Relaxed surfaces of CaGa2N2 (Pnnm)

Miller indices refer to the conventional cell with roughly a = 5.0 Å, b = 8.2 Å, c = 3.2 Å. A slab's termination, or an adsorbate's site, needn't be the most stable one. Unless it was free, the lattice is the bulk crystal's, which may come from another functional.

A (100) slab (6 Ca, 12 Ga and 12 N atoms), relaxed in r2SCAN with the first 10 atoms held:
30
Lattice="3.1647 0 0 0 8.1477 0 0 0 29.3429" pbc="T T F"
N 1.582 5.886 12.744
Ga 0 1.279 13.276
Ca 0 4.074 13.363
Ga 0 6.869 13.45
N 1.582 2.261 13.982
N 0 6.335 15.361
Ga 1.582 2.795 15.893
Ca 1.582 0 15.98
Ga 1.582 5.353 16.067
N 0 1.813 16.599
N 1.582 5.694 7.788
Ca 0 4.053 7.875
Ga 0 1.068 8.339
Ga 0 6.718 8.281
N 1.582 2.187 8.6
N 0 6.419 10.283
Ga 1.582 2.793 10.597
Ga 1.582 5.338 10.766
Ca 1.582 8.04 10.998
N 0 1.805 11.31
N 1.582 5.879 18.033
Ca 0 3.967 18.345
Ga 0 1.264 18.577
Ga 0 6.867 18.746
N 1.582 2.345 19.06
N 0 6.261 20.743
Ga 1.582 5.142 21.004
Ga 1.582 2.644 21.062
Ca 1.582 8.127 21.467
N 0 1.62 21.555

A (110) slab (12 Ca, 24 Ga and 24 N atoms), relaxed in r2SCAN:
60
Lattice="6.3294 0 0 0 9.6839 0 0 0 28.2306" pbc="T T F"
Ca 1.483 1.139 7.681
Ca 6.226 6.732 7.805
N 0.125 8.999 8.038
N 3.102 9.345 7.973
Ga 4.744 9.269 8.835
N 1.505 5.125 8.864
N 4.787 5.101 8.917
Ga 3.147 4.185 9.151
Ga 1.755 8.715 9.156
Ga 6.318 4.034 9.281
Ga 1.625 6.513 10.346
Ga 4.682 6.642 10.306
N 1.598 0.697 10.401
Ga 3.182 1.905 10.431
N 4.764 0.72 10.466
Ga 0.016 1.842 10.601
N 3.17 5.915 11.404
N 0.022 6.009 11.447
Ca 6.297 8.826 11.518
Ca 3.17 9.321 11.968
Ca 4.767 4.314 12.13
Ca 1.599 4.298 12.25
N 3.173 2.39 12.413
N 0.018 2.487 12.466
Ga 3.173 6.721 13.244
Ga 0.023 6.693 13.316
N 1.589 7.902 13.322
N 4.766 7.888 13.348
Ga 1.598 1.923 13.546
Ga 4.756 1.95 13.537
Ga 1.591 9.365 14.694
Ga 4.762 9.392 14.684
N 1.601 3.426 14.883
N 4.754 3.412 14.908
Ga 3.188 4.621 14.914
Ga 0.008 4.593 14.987
N 3.183 8.827 15.764
N 0.009 8.924 15.818
Ca 4.764 7.016 15.98
Ca 1.603 7.001 16.101
Ca 0.006 1.994 16.263
Ca 3.132 2.488 16.712
N 3.187 5.306 16.783
N 0.005 5.4 16.827
Ga 3.181 9.473 17.63
N 1.599 0.911 17.765
N 4.762 0.933 17.83
Ga 0.018 9.41 17.799
Ga 1.517 4.672 17.924
Ga 4.79 4.802 17.885
Ga 3.154 7.281 18.95
Ga 4.92 2.6 19.074
Ga 6.312 7.13 19.079
N 1.623 6.214 19.313
Ga 1.579 2.046 19.395
N 4.67 6.19 19.366
N 3.29 2.315 20.192
N 6.267 1.969 20.258
Ca 3.061 4.583 20.426
Ca 4.648 0.492 20.549

A (210) slab (20 Ca, 40 Ga and 40 N atoms), relaxed in r2SCAN with the first 30 atoms held:
100
Lattice="6.3294 0 0 0 17.1153 0 0 0 27.4776" pbc="T T F"
Ga 0 0.409 11.721
Ga 3.165 0.409 11.721
Ga 1.582 7.523 12.185
Ga 4.747 7.523 12.185
Ca 0 14.837 12.493
Ca 3.165 14.837 12.493
Ga 1.582 5.035 12.802
Ga 4.747 5.035 12.802
Ga 0 12.149 13.265
Ga 3.165 12.149 13.265
N 1.582 13.301 13.637
N 4.747 13.301 13.637
N 0 0.486 13.704
N 3.165 0.486 13.704
Ca 1.582 2.401 13.739
Ca 4.747 2.401 13.739
N 0 4.316 13.774
N 3.165 4.316 13.774
N 1.582 8.616 13.841
N 4.747 8.616 13.841
Ga 0 9.767 14.212
Ga 3.165 9.767 14.212
Ga 1.582 16.881 14.676
Ga 4.747 16.881 14.676
Ca 0 7.08 14.985
Ca 3.165 7.08 14.985
Ga 1.582 14.393 15.293
Ga 4.747 14.393 15.293
Ga 0 4.392 15.757
Ga 3.165 4.392 15.757
Ca 0 6.186 7.567
Ca 0 13.625 7.791
Ga 1.59 3.587 8.174
Ga 4.74 3.587 8.174
Ga 3.165 10.95 8.551
N 1.519 11.921 8.574
N 4.81 11.921 8.574
N 3.165 2.513 8.746
N 1.58 7.365 8.713
N 4.749 7.365 8.713
N 0 15.778 8.729
Ca 1.584 0.618 8.787
Ca 4.745 0.618 8.787
N 0 2.489 8.779
Ga 0 10.741 8.787
N 3.165 16.025 8.845
Ga 3.165 8.417 9.007
Ga 0 8.207 9.422
Ga 1.635 15.259 9.746
Ga 4.694 15.259 9.746
Ca 3.165 5.834 9.842
Ga 1.602 12.842 10.366
Ga 4.728 12.842 10.366
Ga 0 3.036 10.695
Ga 3.165 2.785 10.769
N 1.629 3.879 11.188
N 4.701 3.879 11.188
N 3.165 8.233 11.213
N 0 12.021 11.264
N 3.165 12.01 11.258
N 0 8.334 11.368
Ca 1.596 10.119 11.404
Ca 4.733 10.119 11.404
N 1.567 16.421 11.37
N 4.762 16.421 11.37
N 1.597 5.496 16.107
N 4.732 5.496 16.107
Ca 1.568 11.798 16.073
Ca 4.761 11.798 16.073
N 3.165 13.583 16.109
N 0 9.906 16.22
N 3.165 9.895 16.213
N 1.536 0.923 16.29
N 4.793 0.923 16.29
N 0 13.683 16.265
Ga 0 2.017 16.708
Ga 3.165 1.765 16.782
Ga 1.563 9.075 17.112
Ga 4.766 9.075 17.112
Ca 0 16.083 17.636
Ga 1.529 6.658 17.731
Ga 4.8 6.658 17.731
Ga 3.165 13.71 18.056
Ga 0 13.5 18.47
N 0 5.892 18.632
N 0 2.289 18.732
N 3.165 2.312 18.698
Ca 1.581 4.183 18.69
Ca 4.749 4.183 18.69
N 3.165 6.139 18.748
Ga 3.165 11.175 18.691
N 1.585 14.552 18.765
N 4.745 14.552 18.765
N 1.645 9.996 18.904
N 4.684 9.996 18.904
Ga 0 10.966 18.927
Ga 1.575 1.214 19.303
Ga 4.754 1.214 19.303
Ca 3.165 8.292 19.687
Ca 3.165 15.731 19.911
